Relaxed structures from a DFT study of N at the Σ5 (210)[001] symmetric tilt grain boundary in fcc Rh

They can include metastable forms and reference structures, such as a clean host or a free molecule. Learned potentials proposed many of the starting structures, and made any amorphous part.

A periodic cell (NRh150), relaxed in r2SCAN with the first 25 atoms held:
151
Lattice="9.5015 -4.2492 0 0 8.4984 0 0 0 26.248" pbc="T T T"
Rh 6.651 -1.635 1.146
Rh 0.95 2.614 1.146
Rh 4.751 2.614 1.146
Rh 8.551 2.614 1.146
Rh 2.85 6.863 1.146
Rh 8.551 -3.368 1.787
Rh 2.85 0.881 1.787
Rh 6.651 0.881 1.787
Rh 0.95 5.13 1.787
Rh 4.751 5.13 1.787
Rh 8.551 -3.421 24.378
Rh 2.85 0.828 24.378
Rh 6.651 0.828 24.378
Rh 0.95 5.077 24.378
Rh 4.751 5.077 24.378
Rh 6.651 -1.704 25.025
Rh 0.95 2.545 25.025
Rh 4.751 2.545 25.025
Rh 8.551 2.545 25.025
Rh 2.85 6.794 25.025
Rh 0.95 0.021 26.214
Rh 4.751 0.021 26.214
Rh 8.551 0.021 26.214
Rh 2.85 4.27 26.214
Rh 6.651 4.27 26.214
Rh 4.75 -0.819 2.688
Rh 8.551 -0.819 2.689
Rh 2.851 3.43 2.688
Rh 6.651 3.432 2.685
Rh 0.951 7.681 2.685
Rh 6.65 -2.542 3.572
Rh 0.95 1.707 3.572
Rh 4.75 1.707 3.572
Rh 8.551 1.706 3.57
Rh 2.85 5.956 3.571
Rh 2.85 0.023 4.37
Rh 6.65 0.022 4.371
Rh 0.95 4.271 4.371
Rh 4.75 4.272 4.371
Rh 8.551 4.274 4.365
Rh 4.751 -1.682 5.238
Rh 8.551 -1.684 5.239
Rh 2.85 2.567 5.238
Rh 6.649 2.568 5.234
Rh 0.951 6.818 5.234
Rh 0.95 0.871 6.115
Rh 4.751 0.871 6.113
Rh 8.551 0.872 6.104
Rh 2.85 5.121 6.113
Rh 6.651 5.12 6.115
Rh 2.851 -0.818 6.901
Rh 6.652 -0.82 6.904
Rh 0.949 3.429 6.904
Rh 4.749 3.431 6.901
Rh 8.551 3.436 6.889
Rh 8.552 -2.518 7.786
Rh 2.846 1.731 7.782
Rh 6.655 1.737 7.77
Rh 0.946 5.985 7.769
Rh 4.755 5.98 7.782
Rh 0.949 0.028 8.647
Rh 4.749 0.022 8.64
Rh 8.551 0.029 8.644
Rh 2.852 4.271 8.64
Rh 6.652 4.278 8.647
Rh 4.746 2.591 9.444
Rh 8.551 2.588 9.431
Rh 2.855 6.84 9.444
Rh 6.658 -1.658 9.461
Rh 0.943 2.591 9.461
Rh 8.551 -3.392 10.348
Rh 2.857 0.858 10.326
Rh 6.629 0.883 10.292
Rh 0.972 5.133 10.291
Rh 4.743 5.107 10.326
Rh 8.552 -0.867 11.228
Rh 4.749 -0.847 11.228
Rh 2.851 3.402 11.228
Rh 6.636 3.406 11.229
Rh 0.965 7.656 11.229
Rh 6.623 -2.593 11.9
Rh 0.977 1.656 11.9
Rh 4.744 1.69 11.889
Rh 8.552 1.752 11.86
Rh 2.856 5.939 11.889
Rh 2.871 -0.042 13.087
Rh 6.541 -0.014 13.083
N 8.552 0.022 13.1
Rh 1.062 4.236 13.083
Rh 4.733 4.207 13.087
Rh 8.553 4.212 13.088
Rh 6.627 -2.631 14.267
Rh 0.976 1.617 14.267
Rh 4.744 1.652 14.28
Rh 8.552 1.72 14.3
Rh 2.858 5.901 14.28
Rh 4.753 -0.88 14.935
Rh 8.553 -0.904 14.939
Rh 2.852 3.369 14.935
Rh 6.636 3.373 14.936
Rh 0.968 7.622 14.937
Rh 8.552 -3.431 15.818
Rh 2.857 0.822 15.838
Rh 4.745 5.071 15.837
Rh 6.629 0.847 15.874
Rh 0.973 5.096 15.874
Rh 6.657 -1.699 16.704
Rh 8.552 2.545 16.733
Rh 0.944 2.55 16.703
Rh 4.746 2.551 16.72
Rh 2.857 6.8 16.72
Rh 0.95 -0.015 17.518
Rh 4.75 -0.02 17.524
Rh 8.552 -0.014 17.52
Rh 2.853 4.229 17.524
Rh 6.652 4.235 17.517
Rh 8.552 -2.563 18.38
Rh 2.847 1.687 18.384
Rh 6.655 1.693 18.396
Rh 0.947 5.942 18.396
Rh 4.755 5.936 18.384
Rh 2.852 -0.866 19.263
Rh 6.653 -0.868 19.261
Rh 0.949 3.381 19.261
Rh 4.75 3.384 19.264
Rh 8.552 3.39 19.276
Rh 0.951 0.821 20.048
Rh 2.851 5.071 20.05
Rh 6.652 5.07 20.048
Rh 4.752 0.821 20.05
Rh 8.552 0.822 20.058
Rh 4.752 -1.732 20.93
Rh 8.552 -1.733 20.928
Rh 2.851 2.517 20.929
Rh 6.651 2.518 20.933
Rh 0.952 6.768 20.933
Rh 2.85 -0.031 21.797
Rh 6.651 -0.031 21.796
Rh 0.95 4.218 21.796
Rh 4.751 4.219 21.796
Rh 8.552 4.221 21.802
Rh 6.651 -2.597 22.59
Rh 0.951 1.652 22.591
Rh 4.752 1.652 22.591
Rh 8.552 1.651 22.593
Rh 2.851 5.901 22.591
Rh 4.751 -0.871 23.48
Rh 8.552 -0.871 23.479
Rh 2.852 3.378 23.479
Rh 6.651 3.38 23.483
Rh 0.951 7.629 23.483

A periodic cell (NRh150), relaxed in r2SCAN with the first 25 atoms held:
151
Lattice="9.5015 -4.2492 0 0 8.4984 0 0 0 26.248" pbc="T T T"
Rh 6.651 -1.635 1.146
Rh 0.95 2.614 1.146
Rh 4.751 2.614 1.146
Rh 8.551 2.614 1.146
Rh 2.85 6.863 1.146
Rh 8.551 -3.368 1.787
Rh 2.85 0.881 1.787
Rh 6.651 0.881 1.787
Rh 0.95 5.13 1.787
Rh 4.751 5.13 1.787
Rh 8.551 -3.421 24.378
Rh 2.85 0.828 24.378
Rh 6.651 0.828 24.378
Rh 0.95 5.077 24.378
Rh 4.751 5.077 24.378
Rh 6.651 -1.704 25.025
Rh 0.95 2.545 25.025
Rh 4.751 2.545 25.025
Rh 8.551 2.545 25.025
Rh 2.85 6.794 25.025
Rh 0.95 0.021 26.214
Rh 4.751 0.021 26.214
Rh 8.551 0.021 26.214
Rh 2.85 4.27 26.214
Rh 6.651 4.27 26.214
Rh 4.751 -0.817 2.689
Rh 8.551 -0.818 2.69
Rh 2.85 3.431 2.69
Rh 6.651 3.432 2.689
Rh 0.95 7.681 2.688
Rh 6.65 -2.541 3.574
Rh 0.948 1.708 3.574
Rh 4.75 1.708 3.574
Rh 8.55 1.708 3.572
Rh 2.85 5.957 3.574
Rh 2.849 0.025 4.371
Rh 6.65 0.024 4.373
Rh 0.947 4.272 4.371
Rh 4.75 4.272 4.374
Rh 8.549 4.274 4.371
Rh 4.751 -1.682 5.24
Rh 8.551 -1.681 5.241
Rh 2.85 2.569 5.242
Rh 6.65 2.569 5.24
Rh 0.947 6.819 5.237
Rh 0.95 0.873 6.119
Rh 4.75 0.872 6.117
Rh 8.551 0.873 6.117
Rh 2.848 5.125 6.106
Rh 6.651 5.123 6.12
Rh 2.848 -0.818 6.899
Rh 6.649 -0.816 6.904
Rh 0.954 3.434 6.908
Rh 4.744 3.433 6.908
Rh 8.549 3.434 6.903
Rh 8.552 -2.517 7.788
Rh 2.85 1.734 7.789
Rh 6.648 1.734 7.782
Rh 0.954 5.983 7.779
Rh 4.746 5.982 7.786
Rh 4.748 0.028 8.649
Rh 8.554 0.032 8.647
Rh 6.638 4.274 8.644
Rh 0.952 0.028 8.656
Rh 2.848 4.275 8.667
Rh 6.648 -1.66 9.447
Rh 0.948 2.596 9.448
Rh 8.548 2.597 9.442
Rh 2.85 6.843 9.442
Rh 4.738 2.595 9.46
Rh 8.546 -3.386 10.332
Rh 2.867 0.849 10.335
Rh 6.653 0.871 10.316
Rh 0.944 5.136 10.328
Rh 4.742 5.118 10.337
Rh 4.769 -0.834 11.239
Rh 8.535 -0.827 11.208
Rh 6.642 3.43 11.235
Rh 0.941 7.645 11.237
Rh 2.886 3.4 11.332
Rh 6.656 -2.548 11.893
Rh 0.925 1.652 11.87
Rh 4.789 1.674 11.9
Rh 8.5 1.728 11.881
Rh 2.873 5.993 11.894
Rh 2.88 -0.058 13.093
Rh 6.667 -0.029 13.088
N 1.963 2.997 13.083
Rh 4.829 4.272 13.087
Rh 8.557 4.264 13.085
Rh 0.864 4.556 13.075
Rh 6.661 -2.593 14.277
Rh 0.935 1.604 14.301
Rh 4.785 1.623 14.27
Rh 8.503 1.684 14.288
Rh 2.88 5.949 14.275
Rh 2.891 3.36 14.835
Rh 4.774 -0.875 14.929
Rh 6.645 3.389 14.928
Rh 0.944 7.603 14.929
Rh 8.544 -0.866 14.951
Rh 8.553 -3.427 15.832
Rh 2.869 0.805 15.833
Rh 6.657 0.827 15.847
Rh 0.949 5.094 15.835
Rh 4.746 5.075 15.828
Rh 6.653 -1.706 16.718
Rh 4.742 2.548 16.705
Rh 0.951 2.55 16.717
Rh 8.551 2.551 16.722
Rh 2.853 6.796 16.724
Rh 0.955 -0.02 17.511
Rh 4.753 -0.019 17.518
Rh 8.559 -0.016 17.516
Rh 2.851 4.228 17.498
Rh 6.644 4.227 17.519
Rh 8.555 -2.566 18.379
Rh 2.852 1.685 18.378
Rh 6.651 1.685 18.384
Rh 0.956 5.934 18.388
Rh 4.75 5.934 18.379
Rh 2.851 -0.87 19.267
Rh 6.653 -0.869 19.261
Rh 0.957 3.382 19.257
Rh 4.747 3.381 19.256
Rh 8.552 3.383 19.262
Rh 0.953 0.819 20.044
Rh 4.752 0.818 20.047
Rh 8.553 0.819 20.045
Rh 6.654 5.069 20.043
Rh 2.851 5.071 20.056
Rh 4.754 -1.734 20.928
Rh 8.554 -1.734 20.927
Rh 2.853 2.517 20.925
Rh 6.652 2.517 20.927
Rh 0.95 6.766 20.93
Rh 2.851 -0.031 21.796
Rh 6.652 -0.032 21.795
Rh 0.949 4.217 21.796
Rh 4.752 4.217 21.793
Rh 8.552 4.218 21.796
Rh 6.652 -2.598 22.589
Rh 0.95 1.651 22.589
Rh 4.752 1.652 22.589
Rh 8.552 1.652 22.59
Rh 2.852 5.9 22.589
Rh 4.752 -0.871 23.479
Rh 8.552 -0.871 23.478
Rh 2.851 3.377 23.478
Rh 6.652 3.378 23.478
Rh 0.951 7.627 23.479

A periodic cell (NRh150), relaxed in r2SCAN with the first 25 atoms held:
151
Lattice="9.5015 -4.2492 0 0 8.4984 0 0 0 26.248" pbc="T T T"
Rh 6.651 -1.635 1.146
Rh 0.95 2.614 1.146
Rh 4.751 2.614 1.146
Rh 8.551 2.614 1.146
Rh 2.85 6.863 1.146
Rh 8.551 -3.368 1.787
Rh 2.85 0.881 1.787
Rh 6.651 0.881 1.787
Rh 0.95 5.13 1.787
Rh 4.751 5.13 1.787
Rh 8.551 -3.421 24.378
Rh 2.85 0.828 24.378
Rh 6.651 0.828 24.378
Rh 0.95 5.077 24.378
Rh 4.751 5.077 24.378
Rh 6.651 -1.704 25.025
Rh 0.95 2.545 25.025
Rh 4.751 2.545 25.025
Rh 8.551 2.545 25.025
Rh 2.85 6.794 25.025
Rh 0.95 0.021 26.214
Rh 4.751 0.021 26.214
Rh 8.551 0.021 26.214
Rh 2.85 4.27 26.214
Rh 6.651 4.27 26.214
Rh 4.751 -0.82 2.688
Rh 8.551 -0.818 2.687
Rh 2.851 3.431 2.685
Rh 6.651 3.431 2.687
Rh 0.95 7.678 2.688
Rh 6.65 -2.541 3.571
Rh 0.95 1.706 3.568
Rh 4.75 1.706 3.568
Rh 8.552 1.708 3.571
Rh 2.85 5.956 3.571
Rh 2.85 0.022 4.37
Rh 6.651 0.024 4.37
Rh 0.949 4.272 4.367
Rh 4.75 4.273 4.367
Rh 8.55 4.273 4.37
Rh 4.75 -1.683 5.239
Rh 8.551 -1.681 5.234
Rh 2.85 2.57 5.23
Rh 6.651 2.569 5.234
Rh 0.95 6.815 5.239
Rh 0.949 0.873 6.106
Rh 4.753 0.873 6.106
Rh 8.552 0.873 6.112
Rh 2.851 5.125 6.113
Rh 6.652 5.123 6.112
Rh 2.851 -0.817 6.9
Rh 6.65 -0.816 6.902
Rh 0.95 3.436 6.895
Rh 4.751 3.436 6.895
Rh 8.553 3.433 6.902
Rh 8.544 -2.514 7.778
Rh 2.851 1.749 7.762
Rh 6.659 1.735 7.777
Rh 0.952 5.979 7.783
Rh 4.75 5.978 7.783
Rh 0.933 0.027 8.632
Rh 4.768 0.027 8.632
Rh 8.554 0.033 8.643
Rh 6.649 4.283 8.643
Rh 2.851 4.272 8.654
Rh 0.927 2.605 9.422
Rh 4.774 2.605 9.421
Rh 6.647 -1.66 9.451
Rh 8.556 2.59 9.451
Rh 2.85 6.828 9.454
Rh 2.85 0.816 10.232
Rh 8.549 -3.386 10.317
Rh 6.654 0.864 10.317
Rh 0.955 5.111 10.35
Rh 4.746 5.112 10.35
Rh 4.785 -0.865 11.234
Rh 8.541 -0.82 11.235
Rh 6.661 3.43 11.235
Rh 0.916 7.633 11.234
Rh 2.851 3.466 11.281
Rh 6.67 -2.554 11.901
Rh 0.851 1.71 11.932
Rh 4.851 1.71 11.932
Rh 8.533 1.695 11.901
Rh 2.851 5.993 11.919
N 2.851 1.589 11.987
Rh 6.659 -0.008 13.089
Rh 8.546 4.242 13.088
Rh 0.917 4.26 13.139
Rh 4.785 4.261 13.138
Rh 2.85 0.005 13.199
Rh 6.652 -2.597 14.281
Rh 0.913 1.656 14.326
Rh 4.786 1.655 14.325
Rh 8.549 1.652 14.281
Rh 2.85 5.88 14.285
Rh 4.759 -0.879 14.931
Rh 8.538 -0.867 14.936
Rh 2.851 3.365 14.943
Rh 6.665 3.382 14.936
Rh 0.942 7.62 14.931
Rh 2.85 0.838 15.839
Rh 0.949 5.078 15.833
Rh 4.751 5.078 15.833
Rh 8.54 -3.42 15.853
Rh 6.662 0.829 15.853
Rh 6.647 -1.701 16.721
Rh 8.555 2.548 16.72
Rh 0.95 2.555 16.733
Rh 4.751 2.555 16.733
Rh 2.85 6.801 16.712
Rh 0.953 -0.018 17.519
Rh 4.749 -0.018 17.519
Rh 8.553 -0.017 17.521
Rh 2.85 4.235 17.525
Rh 6.651 4.232 17.521
Rh 8.551 -2.562 18.392
Rh 2.85 1.688 18.393
Rh 6.652 1.688 18.391
Rh 0.952 5.936 18.386
Rh 4.749 5.936 18.386
Rh 2.85 -0.868 19.262
Rh 6.649 -0.867 19.264
Rh 0.951 3.383 19.271
Rh 4.75 3.383 19.27
Rh 8.553 3.382 19.264
Rh 0.952 0.819 20.05
Rh 4.75 0.819 20.049
Rh 8.553 0.82 20.05
Rh 6.65 5.069 20.05
Rh 2.851 5.069 20.051
Rh 4.751 -1.732 20.932
Rh 8.551 -1.733 20.932
Rh 2.851 2.518 20.937
Rh 6.652 2.517 20.931
Rh 0.951 6.766 20.931
Rh 2.85 -0.031 21.797
Rh 6.651 -0.031 21.797
Rh 0.949 4.219 21.8
Rh 4.751 4.219 21.8
Rh 8.551 4.218 21.797
Rh 6.652 -2.597 22.591
Rh 0.95 1.652 22.591
Rh 4.751 1.652 22.591
Rh 8.551 1.652 22.591
Rh 2.851 5.902 22.591
Rh 4.751 -0.87 23.48
Rh 8.552 -0.87 23.482
Rh 2.851 3.379 23.482
Rh 6.652 3.379 23.481
Rh 0.95 7.628 23.48

A periodic cell (NRh150), relaxed in r2SCAN with the first 25 atoms held:
151
Lattice="9.5015 -4.2492 0 0 8.4984 0 0 0 26.248" pbc="T T T"
Rh 6.651 -1.635 1.146
Rh 0.95 2.614 1.146
Rh 4.751 2.614 1.146
Rh 8.551 2.614 1.146
Rh 2.85 6.863 1.146
Rh 8.551 -3.368 1.787
Rh 2.85 0.881 1.787
Rh 6.651 0.881 1.787
Rh 0.95 5.13 1.787
Rh 4.751 5.13 1.787
Rh 8.551 -3.421 24.378
Rh 2.85 0.828 24.378
Rh 6.651 0.828 24.378
Rh 0.95 5.077 24.378
Rh 4.751 5.077 24.378
Rh 6.651 -1.704 25.025
Rh 0.95 2.545 25.025
Rh 4.751 2.545 25.025
Rh 8.551 2.545 25.025
Rh 2.85 6.794 25.025
Rh 0.95 0.021 26.214
Rh 4.751 0.021 26.214
Rh 8.551 0.021 26.214
Rh 2.85 4.27 26.214
Rh 6.651 4.27 26.214
Rh 4.751 -0.818 2.688
Rh 8.552 -0.818 2.686
Rh 2.851 3.432 2.686
Rh 6.651 3.432 2.686
Rh 0.95 7.68 2.688
Rh 6.651 -2.542 3.571
Rh 0.949 1.707 3.571
Rh 4.751 1.707 3.571
Rh 8.551 1.708 3.571
Rh 2.85 5.957 3.572
Rh 2.85 0.023 4.371
Rh 6.651 0.023 4.37
Rh 0.949 4.273 4.367
Rh 4.751 4.273 4.367
Rh 8.55 4.272 4.37
Rh 4.75 -1.682 5.236
Rh 8.551 -1.682 5.236
Rh 2.85 2.569 5.23
Rh 6.651 2.567 5.236
Rh 0.95 6.817 5.236
Rh 0.952 0.871 6.113
Rh 4.75 0.871 6.113
Rh 8.553 0.871 6.113
Rh 2.85 5.121 6.112
Rh 6.65 5.121 6.113
Rh 2.85 -0.82 6.903
Rh 6.649 -0.818 6.9
Rh 0.951 3.432 6.895
Rh 4.749 3.432 6.894
Rh 8.553 3.431 6.9
Rh 8.551 -2.517 7.774
Rh 2.851 1.734 7.773
Rh 6.652 1.733 7.774
Rh 0.953 5.981 7.78
Rh 4.749 5.981 7.78
Rh 0.952 0.026 8.646
Rh 4.749 0.026 8.645
Rh 8.552 0.026 8.643
Rh 2.851 4.279 8.64
Rh 6.651 4.276 8.643
Rh 6.647 -1.658 9.444
Rh 0.95 2.597 9.431
Rh 4.751 2.597 9.431
Rh 8.555 2.591 9.444
Rh 2.851 6.844 9.451
Rh 8.539 -3.38 10.312
Rh 2.85 0.876 10.326
Rh 6.663 0.869 10.312
Rh 0.949 5.116 10.332
Rh 4.752 5.116 10.332
Rh 4.761 -0.843 11.23
Rh 8.538 -0.832 11.228
Rh 2.851 3.4 11.222
Rh 6.665 3.418 11.228
Rh 0.94 7.656 11.231
Rh 0.913 1.697 11.845
Rh 4.788 1.698 11.844
Rh 6.651 -2.556 11.888
Rh 8.551 1.693 11.888
Rh 2.851 5.919 11.881
Rh 2.851 0.006 12.958
Rh 0.921 4.267 13.032
Rh 4.783 4.267 13.032
Rh 6.662 -0.012 13.085
Rh 8.543 4.236 13.086
N 2.851 1.566 14.187
Rh 0.852 1.673 14.239
Rh 4.85 1.672 14.238
Rh 2.85 5.957 14.25
Rh 6.668 -2.597 14.269
Rh 8.533 1.653 14.269
Rh 4.786 -0.899 14.931
Rh 8.542 -0.856 14.93
Rh 2.851 3.437 14.881
Rh 6.661 3.393 14.931
Rh 0.916 7.6 14.931
Rh 8.549 -3.425 15.848
Rh 6.654 0.824 15.848
Rh 0.956 5.075 15.816
Rh 4.745 5.075 15.816
Rh 2.85 0.777 15.935
Rh 6.648 -1.701 16.714
Rh 8.555 2.548 16.714
Rh 0.926 2.563 16.744
Rh 4.774 2.563 16.744
Rh 2.85 6.788 16.712
Rh 0.933 -0.017 17.534
Rh 4.768 -0.017 17.533
Rh 8.554 -0.01 17.522
Rh 2.851 4.228 17.513
Rh 6.649 4.239 17.523
Rh 8.544 -2.559 18.389
Rh 2.851 1.704 18.405
Rh 6.658 1.69 18.388
Rh 0.951 5.934 18.383
Rh 4.75 5.934 18.383
Rh 2.851 -0.865 19.266
Rh 6.65 -0.864 19.264
Rh 0.95 3.388 19.271
Rh 4.751 3.388 19.271
Rh 8.552 3.385 19.263
Rh 2.851 5.074 20.05
Rh 0.949 0.822 20.057
Rh 4.753 0.822 20.057
Rh 8.552 0.823 20.051
Rh 6.652 5.072 20.051
Rh 4.751 -1.733 20.929
Rh 8.552 -1.731 20.934
Rh 2.851 2.519 20.937
Rh 6.652 2.519 20.933
Rh 0.951 6.765 20.929
Rh 2.85 -0.032 21.797
Rh 6.651 -0.03 21.798
Rh 0.95 4.218 21.8
Rh 4.75 4.219 21.8
Rh 8.551 4.22 21.797
Rh 6.651 -2.597 22.592
Rh 0.951 1.651 22.595
Rh 4.751 1.65 22.595
Rh 8.552 1.653 22.591
Rh 2.851 5.901 22.591
Rh 4.751 -0.872 23.48
Rh 8.551 -0.87 23.481
Rh 2.851 3.378 23.483
Rh 6.652 3.379 23.48
Rh 0.951 7.626 23.48

A periodic cell (NRh150), relaxed in r2SCAN with the first 25 atoms held:
151
Lattice="9.5015 -4.2492 0 0 8.4984 0 0 0 26.248" pbc="T T T"
Rh 6.651 -1.635 1.146
Rh 0.95 2.614 1.146
Rh 4.751 2.614 1.146
Rh 8.551 2.614 1.146
Rh 2.85 6.863 1.146
Rh 8.551 -3.368 1.787
Rh 2.85 0.881 1.787
Rh 6.651 0.881 1.787
Rh 0.95 5.13 1.787
Rh 4.751 5.13 1.787
Rh 8.551 -3.421 24.378
Rh 2.85 0.828 24.378
Rh 6.651 0.828 24.378
Rh 0.95 5.077 24.378
Rh 4.751 5.077 24.378
Rh 6.651 -1.704 25.025
Rh 0.95 2.545 25.025
Rh 4.751 2.545 25.025
Rh 8.551 2.545 25.025
Rh 2.85 6.794 25.025
Rh 0.95 0.021 26.214
Rh 4.751 0.021 26.214
Rh 8.551 0.021 26.214
Rh 2.85 4.27 26.214
Rh 6.651 4.27 26.214
Rh 4.751 -0.81 2.685
Rh 8.551 -0.812 2.688
Rh 2.851 3.438 2.687
Rh 6.651 3.439 2.685
Rh 0.95 7.689 2.686
Rh 6.65 -2.53 3.572
Rh 0.95 1.72 3.573
Rh 4.751 1.719 3.572
Rh 8.55 1.719 3.568
Rh 2.852 5.968 3.568
Rh 2.851 0.04 4.366
Rh 6.65 0.038 4.37
Rh 0.95 4.288 4.368
Rh 4.751 4.287 4.369
Rh 8.55 4.289 4.366
Rh 4.75 -1.661 5.234
Rh 8.55 -1.664 5.238
Rh 2.85 2.586 5.238
Rh 6.651 2.587 5.234
Rh 0.95 6.841 5.226
Rh 0.95 0.896 6.116
Rh 4.751 0.896 6.115
Rh 8.55 0.896 6.108
Rh 2.853 5.145 6.108
Rh 6.652 5.145 6.115
Rh 2.851 -0.788 6.896
Rh 6.649 -0.791 6.899
Rh 0.95 3.46 6.894
Rh 4.752 3.458 6.899
Rh 8.55 3.461 6.896
Rh 0.95 6.026 7.746
Rh 8.552 -2.485 7.783
Rh 2.851 1.764 7.783
Rh 6.65 1.764 7.777
Rh 4.752 6.013 7.778
Rh 4.748 0.063 8.65
Rh 8.549 0.066 8.636
Rh 2.853 4.316 8.636
Rh 6.654 4.312 8.65
Rh 0.95 0.064 8.652
Rh 6.65 -1.62 9.445
Rh 0.95 2.632 9.442
Rh 4.753 2.628 9.445
Rh 8.551 2.636 9.436
Rh 2.851 6.886 9.436
Rh 8.552 -3.343 10.34
Rh 2.849 0.907 10.341
Rh 6.642 0.911 10.322
Rh 0.95 5.173 10.278
Rh 4.76 5.16 10.322
Rh 4.751 -0.794 11.239
Rh 8.536 -0.798 11.201
Rh 2.865 3.451 11.201
Rh 6.651 3.455 11.238
Rh 0.95 7.708 11.245
Rh 6.649 -2.51 11.9
Rh 4.753 1.74 11.901
Rh 8.532 1.742 11.866
Rh 0.95 1.755 11.892
Rh 2.87 5.991 11.866
Rh 0.951 4.477 12.844
Rh 2.848 -0.018 13.097
Rh 6.631 0.006 13.069
Rh 8.555 4.231 13.097
Rh 4.772 4.256 13.07
Rh 6.651 -2.644 14.276
Rh 0.951 1.534 14.279
Rh 4.751 1.604 14.276
Rh 8.504 1.681 14.258
Rh 2.898 5.931 14.258
N 0.951 3.533 14.481
Rh 4.774 -0.899 14.924
Rh 8.496 -0.901 14.911
Rh 2.907 3.348 14.91
Rh 6.629 3.351 14.923
Rh 0.951 7.561 14.939
Rh 8.53 -3.495 15.846
Rh 2.872 0.755 15.846
Rh 6.657 0.797 15.833
Rh 0.95 5.041 15.846
Rh 4.745 5.046 15.833
Rh 6.657 -1.741 16.719
Rh 4.746 2.509 16.718
Rh 8.559 2.503 16.723
Rh 2.844 6.753 16.724
Rh 0.95 2.465 16.788
Rh 0.95 -0.062 17.522
Rh 4.758 -0.053 17.524
Rh 6.645 4.196 17.524
Rh 8.536 -0.047 17.551
Rh 2.865 4.202 17.551
Rh 8.546 -2.601 18.392
Rh 2.856 1.648 18.392
Rh 6.65 1.66 18.389
Rh 0.951 5.9 18.402
Rh 4.752 5.908 18.388
Rh 2.852 -0.895 19.27
Rh 6.65 -0.895 19.265
Rh 0.951 3.354 19.274
Rh 4.751 3.354 19.265
Rh 8.55 3.354 19.27
Rh 0.951 0.794 20.055
Rh 4.752 0.795 20.053
Rh 8.553 0.799 20.06
Rh 2.85 5.048 20.06
Rh 6.65 5.044 20.053
Rh 4.753 -1.752 20.934
Rh 8.55 -1.754 20.935
Rh 2.853 2.496 20.935
Rh 6.65 2.497 20.934
Rh 0.951 6.75 20.941
Rh 2.851 -0.046 21.799
Rh 6.652 -0.048 21.801
Rh 0.95 4.202 21.802
Rh 4.75 4.202 21.8
Rh 8.551 4.203 21.799
Rh 6.651 -2.61 22.593
Rh 0.951 1.64 22.594
Rh 4.752 1.64 22.593
Rh 8.552 1.639 22.594
Rh 2.851 5.888 22.594
Rh 4.751 -0.878 23.481
Rh 8.552 -0.878 23.482
Rh 2.85 3.371 23.482
Rh 6.652 3.371 23.48
Rh 0.951 7.621 23.481
